Relaxed structures: Pnnm CaCl2(100) on P63/mmc MoSe2(0001)

4 cells of CaCl2(100) on 12 of MoSe2(0001), with [010] along [11-20]; the film is strained by +3.8% and +2.3% in the plane and −4.2% along its normal. The learned potential PET-MAD placed the film on the substrate, for up to three pairs of terminations. DFT then relaxed up to 6 Å on each side of the interface, with the rest of the substrate held and the rest of the film rigid, and the same atoms of each slab alone.

The interface (24 Ca, 48 Cl, 48 Mo and 96 Se atoms), relaxed in r2SCAN+rVV10:
216
Lattice="-6.6199 0 0 0 -17.1991 0 0 0 57.6" pbc="T T F"
Se -4.96 -16.244 6.806
Se -1.65 -16.244 6.806
Se -6.615 -13.377 6.806
Se -3.305 -13.377 6.806
Se -4.96 -10.511 6.806
Se -1.65 -10.511 6.806
Se -6.615 -7.644 6.806
Se -3.305 -7.644 6.806
Se -4.96 -4.778 6.806
Se -1.65 -4.778 6.806
Se -6.615 -1.911 6.806
Se -3.305 -1.911 6.806
Mo -6.617 -15.289 8.461
Mo -3.307 -15.289 8.461
Mo -4.962 -12.422 8.461
Mo -1.652 -12.422 8.461
Mo -6.617 -9.556 8.461
Mo -3.307 -9.556 8.461
Mo -4.962 -6.689 8.461
Mo -1.652 -6.689 8.461
Mo -6.617 -3.823 8.461
Mo -3.307 -3.823 8.461
Mo -4.962 -0.956 8.461
Mo -1.652 -0.956 8.461
Se -4.962 -16.245 10.109
Se -1.653 -16.245 10.109
Se -6.617 -13.379 10.109
Se -3.307 -13.379 10.109
Se -4.962 -10.512 10.109
Se -1.653 -10.512 10.109
Se -6.617 -7.646 10.109
Se -3.307 -7.646 10.109
Se -4.962 -4.779 10.109
Se -1.653 -4.779 10.109
Se -6.617 -1.913 10.109
Se -3.307 -1.913 10.109
Se -3.31 -15.288 13.394
Se 0 -15.288 13.394
Se -4.965 -12.422 13.394
Se -1.655 -12.422 13.394
Se -3.31 -9.555 13.394
Se 0 -9.555 13.394
Se -4.965 -6.689 13.394
Se -1.655 -6.689 13.394
Se -3.31 -3.822 13.394
Se 0 -3.822 13.394
Se -4.965 -0.956 13.394
Se -1.655 -0.956 13.394
Mo -4.965 -16.244 15.054
Mo -1.655 -16.244 15.054
Mo -3.31 -13.377 15.054
Mo 0 -13.377 15.054
Mo -4.965 -10.511 15.054
Mo -1.655 -10.511 15.054
Mo -3.31 -7.644 15.054
Mo 0 -7.644 15.054
Mo -4.965 -4.777 15.054
Mo -1.655 -4.777 15.054
Mo -3.31 -1.911 15.054
Mo 0 -1.911 15.054
Se -3.31 -15.288 16.713
Se 0 -15.288 16.713
Se -4.965 -12.422 16.713
Se -1.655 -12.422 16.713
Se -3.31 -9.555 16.713
Se 0 -9.555 16.713
Se -4.965 -6.689 16.713
Se -1.655 -6.689 16.713
Se -3.31 -3.822 16.713
Se 0 -3.822 16.713
Se -4.965 -0.956 16.713
Se -1.655 -0.956 16.713
Se -4.965 -16.244 19.957
Se -1.655 -16.244 19.957
Se -3.31 -13.377 19.957
Se 0 -13.377 19.957
Se -4.965 -10.511 19.957
Se -1.655 -10.511 19.957
Se -3.31 -7.644 19.957
Se 0 -7.644 19.957
Se -4.965 -4.777 19.957
Se -1.655 -4.777 19.957
Se -3.31 -1.911 19.957
Se 0 -1.911 19.957
Mo -3.31 -15.288 21.617
Mo 0 -15.288 21.617
Mo -4.965 -12.422 21.617
Mo -1.655 -12.422 21.617
Mo -3.31 -9.555 21.617
Mo 0 -9.555 21.617
Mo -4.965 -6.689 21.617
Mo -1.655 -6.689 21.617
Mo -3.31 -3.822 21.617
Mo 0 -3.822 21.617
Mo -4.965 -0.956 21.617
Mo -1.655 -0.956 21.617
Se -4.965 -16.244 23.276
Se -1.655 -16.244 23.276
Se -3.31 -13.377 23.276
Se 0 -13.377 23.276
Se -4.965 -10.511 23.276
Se -1.655 -10.511 23.276
Se -3.31 -7.644 23.276
Se 0 -7.644 23.276
Se -4.965 -4.777 23.276
Se -1.655 -4.777 23.276
Se -3.31 -1.911 23.276
Se 0 -1.911 23.276
Se -0.011 -15.286 26.549
Se -4.981 -12.416 26.545
Se -1.672 -12.417 26.543
Se -4.978 -6.699 26.541
Se -1.667 -6.694 26.543
Se -3.316 -3.817 26.53
Se -0.006 -3.818 26.525
Se -4.974 -0.948 26.543
Se -1.665 -0.949 26.546
Se -3.32 -15.29 26.551
Se -3.324 -9.555 26.553
Se -0.014 -9.555 26.554
Mo -4.976 -16.242 28.207
Mo -1.663 -16.241 28.211
Mo -3.327 -13.376 28.199
Mo -0.015 -13.371 28.201
Mo -4.979 -10.511 28.211
Mo -1.669 -10.51 28.208
Mo -3.325 -7.642 28.206
Mo -0.013 -7.641 28.209
Mo -4.971 -4.78 28.181
Mo -1.661 -4.772 28.186
Mo -3.322 -1.911 28.197
Mo -0.007 -1.91 28.194
Se -6.616 -3.828 29.828
Se -3.319 -3.826 29.846
Se -3.32 -15.285 29.866
Se -0.007 -15.276 29.855
Se -4.979 -12.423 29.863
Se -1.678 -12.426 29.85
Se -3.322 -9.552 29.87
Se -0.014 -9.555 29.865
Se -4.977 -6.678 29.86
Se -1.671 -6.671 29.851
Se -4.976 -0.959 29.861
Se -1.665 -0.964 29.856
Cl -0.902 -3.482 33.043
Cl -0.755 -16.433 33.071
Cl -0.617 -7.798 33.099
Cl -0.515 -12.102 33.152
Ca -1.582 -14.242 34.345
Ca -1.568 -9.957 34.335
Ca -1.621 -5.671 34.372
Ca -1.658 -1.343 34.424
Cl -3.027 -12.097 35.493
Cl -3.007 -7.827 35.543
Cl -2.973 -16.363 35.623
Cl -2.934 -3.524 35.697
Cl -6.182 -14.264 36.11
Cl -6.196 -9.945 36.131
Cl -6.156 -5.64 36.072
Cl -6.136 -1.358 36.057
Ca -5.016 -16.404 37.394
Ca -5.007 -12.103 37.37
Ca -5.011 -7.797 37.38
Ca -5.02 -3.503 37.399
Cl -3.912 -14.252 38.738
Cl -3.912 -9.952 38.738
Cl -3.912 -5.652 38.738
Cl -3.912 -1.352 38.738
Cl -0.605 -16.4 38.999
Cl -0.605 -12.1 38.999
Cl -0.605 -7.8 38.999
Cl -0.605 -3.501 38.999
Ca -1.702 -14.243 40.356
Ca -1.702 -9.943 40.356
Ca -1.702 -5.643 40.356
Ca -1.702 -1.343 40.356
Cl -2.801 -16.389 41.711
Cl -2.801 -12.089 41.711
Cl -2.801 -7.789 41.711
Cl -2.801 -3.49 41.711
Cl -6.108 -14.239 41.968
Cl -6.108 -9.939 41.968
Cl -6.108 -5.64 41.968
Cl -6.108 -1.34 41.968
Ca -5.013 -16.396 43.327
Ca -5.013 -12.097 43.327
Ca -5.013 -7.797 43.327
Ca -5.013 -3.497 43.327
Cl -3.912 -14.252 44.68
Cl -3.912 -9.952 44.68
Cl -3.912 -5.652 44.68
Cl -3.912 -1.352 44.68
Cl -0.605 -16.4 44.94
Cl -0.605 -12.1 44.94
Cl -0.605 -7.8 44.94
Cl -0.605 -3.501 44.94
Ca -1.691 -14.25 46.294
Ca -1.691 -9.95 46.294
Ca -1.691 -5.65 46.294
Ca -1.691 -1.351 46.294
Cl -2.755 -16.401 47.706
Cl -2.755 -12.101 47.706
Cl -2.755 -7.801 47.706
Cl -2.755 -3.501 47.706
Cl -6.155 -14.25 47.939
Cl -6.155 -9.95 47.939
Cl -6.155 -5.651 47.939
Cl -6.155 -1.351 47.939
Ca -4.936 -16.4 49.32
Ca -4.936 -12.1 49.32
Ca -4.936 -7.8 49.32
Ca -4.936 -3.501 49.32
Cl -4.337 -14.252 50.798
Cl -4.337 -9.952 50.798
Cl -4.337 -5.652 50.798
Cl -4.337 -1.353 50.798

The strained slab of Pnnm CaCl2(100) alone (24 Ca and 48 Cl atoms), relaxed in r2SCAN+rVV10:
72
Lattice="-6.6199 0 0 0 -17.1991 0 0 0 32" pbc="T T F"
Cl -0.971 -16.4 7.088
Cl -0.97 -12.101 7.088
Cl -0.972 -7.801 7.088
Cl -0.972 -3.501 7.089
Ca -1.618 -14.251 8.528
Ca -1.618 -9.951 8.528
Ca -1.618 -5.651 8.528
Ca -1.618 -1.351 8.529
Cl -2.848 -16.4 9.906
Cl -2.849 -12.101 9.904
Cl -2.849 -7.801 9.903
Cl -2.848 -3.501 9.904
Cl -6.07 -14.25 10.147
Cl -6.071 -9.95 10.147
Cl -6.071 -5.651 10.147
Cl -6.07 -1.351 10.147
Ca -4.999 -16.4 11.545
Ca -4.999 -12.1 11.545
Ca -4.999 -7.8 11.545
Ca -4.999 -3.501 11.545
Cl -3.905 -14.25 12.897
Cl -3.905 -9.95 12.897
Cl -3.905 -5.651 12.897
Cl -3.905 -1.351 12.897
Cl -0.598 -16.398 13.158
Cl -0.598 -12.098 13.158
Cl -0.598 -7.799 13.158
Cl -0.598 -3.499 13.158
Ca -1.695 -14.241 14.514
Ca -1.695 -9.942 14.514
Ca -1.695 -5.642 14.514
Ca -1.695 -1.342 14.514
Cl -2.795 -16.387 15.87
Cl -2.795 -12.088 15.87
Cl -2.795 -7.788 15.87
Cl -2.795 -3.488 15.87
Cl -6.102 -14.238 16.127
Cl -6.102 -9.938 16.127
Cl -6.102 -5.638 16.127
Cl -6.102 -1.338 16.127
Ca -5.006 -16.395 17.485
Ca -5.006 -12.095 17.485
Ca -5.006 -7.795 17.485
Ca -5.006 -3.496 17.485
Cl -3.905 -14.25 18.838
Cl -3.905 -9.95 18.838
Cl -3.905 -5.651 18.838
Cl -3.905 -1.351 18.838
Cl -0.598 -16.398 19.099
Cl -0.598 -12.098 19.099
Cl -0.598 -7.799 19.099
Cl -0.598 -3.499 19.099
Ca -1.685 -14.248 20.453
Ca -1.685 -9.948 20.453
Ca -1.685 -5.649 20.453
Ca -1.685 -1.349 20.453
Cl -2.748 -16.399 21.865
Cl -2.748 -12.1 21.865
Cl -2.748 -7.8 21.865
Cl -2.748 -3.5 21.865
Cl -6.149 -14.248 22.097
Cl -6.149 -9.949 22.097
Cl -6.149 -5.649 22.097
Cl -6.149 -1.349 22.097
Ca -4.929 -16.399 23.479
Ca -4.929 -12.099 23.479
Ca -4.929 -7.799 23.479
Ca -4.929 -3.499 23.479
Cl -4.33 -14.25 24.956
Cl -4.33 -9.951 24.956
Cl -4.33 -5.651 24.956
Cl -4.33 -1.351 24.956
